Relaxed surfaces of Zr3Lu5Co16 (P-4m2)

Miller indices refer to the conventional cell with roughly a = 4.9 Å, c = 14.2 Å. A slab's termination, or an adsorbate's site, needn't be the most stable one. Unless it was free, the lattice is the bulk crystal's, which may come from another functional.

A (001) slab (32 Co, 10 Lu and 6 Zr atoms, net moment 37.4 μB), relaxed in r2SCAN with the first 20 atoms held:
48
Lattice="4.9073 0 0 0 9.8145 0 0 0 29.586" pbc="T T F"
Lu 2.454 0 12.236
Lu 2.454 4.907 12.236
Co 0 1.225 13.137
Co 0 3.682 13.137
Co 0 6.132 13.137
Co 0 8.589 13.137
Lu 2.454 2.454 14.047
Lu 2.454 7.361 14.047
Co 1.216 0 14.947
Co 3.691 0 14.947
Co 1.216 4.907 14.947
Co 3.691 4.907 14.947
Zr 0 2.454 15.828
Zr 0 7.361 15.828
Co 2.454 1.222 16.691
Co 2.454 3.685 16.691
Co 2.454 6.129 16.691
Co 2.454 8.592 16.691
Zr 0 0 17.551
Zr 0 4.907 17.551
Co 1.183 0 7.961
Co 3.724 0 7.961
Lu 0 2.546 8.341
Lu 0 7.269 8.341
Co 2.454 1.354 9.454
Co 2.454 3.727 9.506
Co 2.454 6.088 9.506
Co 2.454 8.461 9.454
Lu 0 0 10.352
Lu 0 4.907 10.418
Co 1.199 2.458 11.281
Co 3.709 2.458 11.281
Co 1.199 7.356 11.281
Co 3.709 7.356 11.281
Co 1.257 2.466 18.444
Co 3.651 2.466 18.444
Co 1.257 7.348 18.444
Co 3.651 7.348 18.444
Zr 2.454 0 19.228
Zr 2.454 4.907 19.373
Co 0 1.16 20.132
Co 0 8.655 20.132
Co 0 3.564 20.193
Co 0 6.251 20.193
Lu 2.454 2.33 21.29
Lu 2.454 7.485 21.29
Co 1.278 4.907 21.672
Co 3.629 4.907 21.672

A (001) slab (16 Co, 5 Lu and 3 Zr atoms, net moment 18.8 μB), relaxed in r2SCAN with the first 9 atoms held:
24
Lattice="4.9073 0 0 0 4.9073 0 0 0 28.6755" pbc="T T F"
Co 2.454 1.222 11.984
Co 2.454 3.685 11.984
Zr 0 2.454 12.848
Co 1.216 0 13.728
Co 3.691 0 13.728
Lu 2.454 2.454 14.628
Co 0 1.225 15.539
Co 0 3.682 15.539
Lu 2.454 0 16.439
Lu 2.454 2.454 7.53
Co 0 1.198 8.552
Co 0 3.709 8.552
Zr 2.454 0 9.453
Co 1.242 2.454 10.231
Co 3.665 2.454 10.231
Zr 0 0 11.172
Co 1.185 2.454 17.387
Co 3.722 2.454 17.387
Lu 0 0 18.335
Co 2.454 1.292 19.196
Co 2.454 3.615 19.196
Lu 0 2.454 20.431
Co 1.203 0 20.744
Co 3.704 0 20.744

A (101) slab (48 Co, 15 Lu and 9 Zr atoms, net moment 56 μB), relaxed in r2SCAN with the first 27 atoms held:
72
Lattice="4.9073 0 0 0 15.1621 0 0 0 28.8466" pbc="T T F"
Co 1.222 13.594 11.94
Co 3.685 13.594 11.94
Lu 2.454 6.956 12.263
Co 2.454 3.936 12.52
Co 2.454 11.567 12.549
Lu 2.454 0.933 12.796
Co 1.216 9.521 13.141
Co 3.691 9.521 13.141
Lu 0 2.647 13.382
Co 0 7.412 13.714
Co 0 14.843 13.676
Zr 0 11.986 13.983
Co 1.22 5.272 14.28
Co 3.687 5.272 14.28
Zr 2.454 13.617 14.541
Co 2.454 3.138 14.853
Co 2.454 10.776 14.861
Lu 2.454 7.876 15.171
Co 1.225 1 15.412
Co 3.682 1 15.412
Zr 0 9.56 15.747
Co 0 6.617 16.039
Co 0 14.056 15.977
Lu 0 3.61 16.305
Co 1.222 12.006 16.583
Co 3.685 12.006 16.583
Lu 2.454 5.368 16.906
Lu 2.454 8.597 7.556
Co 2.454 12.875 8.033
Lu 2.454 2.412 8.129
Co 2.454 5.693 8.131
Lu 0 4.53 8.583
Co 1.214 10.989 8.608
Co 3.693 10.989 8.608
Co 0 8.999 9.022
Zr 0 13.525 9.022
Co 0 1.315 9.192
Co 1.195 6.955 9.606
Co 3.713 6.955 9.606
Zr 2.454 15.116 9.944
Co 2.454 4.732 10.195
Co 2.454 12.388 10.265
Lu 2.454 9.429 10.534
Co 1.259 2.651 10.69
Co 3.648 2.651 10.69
Zr 0 11.19 11.1
Co 0 0.446 11.322
Co 0 8.213 11.438
Lu 0 5.203 11.649
Co 2.454 2.354 17.092
Co 2.454 9.957 17.21
Lu 2.454 14.531 17.418
Co 1.228 7.852 17.817
Co 3.679 7.852 17.817
Lu 0 1.093 18.037
Co 0 5.794 18.34
Co 0 13.245 18.272
Zr 0 10.437 18.598
Co 1.254 3.557 18.942
Co 3.653 3.557 18.942
Zr 2.454 12.211 19.387
Co 2.454 1.521 19.527
Co 2.454 9.04 19.539
Co 1.234 14.697 20.015
Co 3.673 14.697 20.015
Lu 2.454 5.905 20.069
Zr 0 7.905 20.207
Co 0 4.826 20.415
Co 0 12.727 20.546
Co 1.226 10.494 20.911
Co 3.681 10.494 20.911
Lu 0 1.93 21.022

A (102) slab (48 Co, 15 Lu and 9 Zr atoms, net moment 58.7 μB), relaxed in r2SCAN with the first 28 atoms held:
72
Lattice="4.9073 0 0 0 17.382 0 0 0 27.4475" pbc="T T F"
Co 0 14.676 11.648
Co 2.454 1.703 11.67
Co 0 6.118 11.727
Co 2.454 10.44 11.704
Lu 0 0.231 12.157
Lu 2.454 4.683 12.23
Zr 0 9.032 12.233
Zr 2.454 13.263 12.154
Co 2.454 0.311 13.706
Co 1.22 2.521 13.724
Co 3.687 2.521 13.724
Co 0 4.734 13.75
Co 2.454 9.049 13.736
Co 1.222 11.165 13.692
Co 3.685 11.165 13.692
Co 0 13.303 13.655
Co 1.225 15.484 13.673
Co 3.682 15.484 13.673
Co 1.216 6.92 13.76
Co 3.691 6.92 13.76
Lu 0 0.378 15.231
Zr 0 9.069 15.231
Lu 2.454 13.347 15.184
Lu 2.454 4.792 15.278
Co 0 11.905 15.698
Co 2.454 16.314 15.72
Co 0 3.347 15.777
Co 2.454 7.669 15.754
Co 2.454 13.228 7.802
Lu 0 2.976 8.044
Co 2.454 4.58 7.951
Lu 2.454 7.591 8.145
Zr 0 11.879 8.208
Zr 2.454 16.024 8.184
Co 0 16.141 9.536
Co 1.225 0.842 9.572
Co 3.682 0.842 9.572
Co 2.454 3.001 9.595
Co 1.172 5.386 9.634
Co 3.735 5.386 9.634
Co 1.189 9.724 9.642
Co 3.718 9.724 9.642
Co 2.454 11.804 9.621
Co 1.21 14.001 9.597
Co 3.697 14.001 9.597
Co 0 7.611 9.697
Lu 0 3.148 11.145
Zr 0 11.856 11.145
Lu 2.454 7.556 11.204
Lu 2.454 16.128 11.152
Lu 0 14.849 16.225
Lu 2.454 1.896 16.317
Zr 0 6.26 16.277
Zr 2.454 10.5 16.297
Co 2.454 6.229 17.841
Co 1.248 8.362 17.782
Co 3.659 8.362 17.782
Co 0 10.574 17.8
Co 1.233 12.705 17.772
Co 3.675 12.705 17.772
Co 2.454 14.803 17.769
Co 1.277 17.028 17.817
Co 3.63 17.028 17.817
Co 0 2.031 17.857
Co 1.229 4.172 17.852
Co 3.678 4.172 17.852
Zr 0 6.311 19.196
Lu 0 14.86 19.303
Lu 2.454 2.048 19.414
Lu 2.454 10.628 19.371
Co 0 0.464 19.505
Co 0 9.092 19.567
